Relaxed point defects in Sr2HoIrO6 (C2/m)

Each is one defect in a periodic cell, named by the atoms that it adds and removes. Nearby atoms may have rearranged, and its site needn't be the most stable one. Unless it was free, the lattice is the bulk crystal's, which may come from another functional.

One O vacancy (Ho6Ir6O35Sr12, net moment 12 μB), relaxed in r2SCAN:
59
Lattice="-9.931 0 0.0113 4.9655 8.6437 -0.0057 -3.219 0 -9.5412" pbc="T T T"
O -6.042 2.642 -8.71
O -11.237 0.071 -8.601
O -1.191 5.783 -8.629
Sr -1.411 2.882 -8.329
Sr -6.568 5.895 -8.294
Sr -1.63 8.533 -8.259
O -3.674 4.045 -8.198
O -8.711 4.465 -8.156
O -8.829 1.37 -8.087
O -3.904 7.207 -8.095
O 1.03 7.355 -7.977
Ir -4.845 2.76 -7.222
Ir 0.079 5.788 -7.158
Ir -4.917 8.642 -7.154
O -5.932 4.33 -6.352
O -0.889 4.298 -6.296
O -10.927 1.358 -6.225
O -5.994 1.479 -6.208
O -5.972 7.299 -6.222
Sr -3.259 5.667 -6.061
O -1.068 7.034 -6.145
Sr -8.186 2.932 -6.01
Sr 1.774 8.582 -5.857
O -3.593 2.746 -5.775
O 1.366 5.794 -5.704
O -3.618 8.607 -5.683
Ho -1.57 2.871 -4.8
Ho -6.539 5.729 -4.784
Ho -1.653 8.616 -4.772
O -4.572 5.8 -3.884
O -9.552 2.818 -3.835
O 0.346 8.591 -3.828
Sr -4.935 2.783 -3.54
Sr 0.015 5.827 -3.545
Sr -4.938 8.625 -3.519
O -2.27 1.362 -3.365
O -7.145 4.154 -3.423
O -2.226 4.431 -3.425
O 2.709 7.237 -3.334
O -7.234 1.432 -3.234
O -2.262 7.166 -3.212
Ir -8.229 2.866 -2.386
Ir -3.283 5.743 -2.396
Ir 1.664 8.627 -2.378
O 0.719 4.323 -1.559
O -4.377 1.358 -1.473
O -4.292 4.317 -1.545
Sr -1.609 2.948 -1.376
O -4.388 7.081 -1.376
O 0.615 7.264 -1.414
O -9.337 1.576 -1.345
Sr -6.626 5.653 -1.304
Sr -1.601 8.639 -1.191
O -2.014 0.035 -0.915
O -6.885 2.928 -0.932
O -1.987 5.657 -0.896
Ho -4.981 8.593 -0.061
Ho -4.898 2.875 -0.005
Ho -0.001 5.708 -0.009
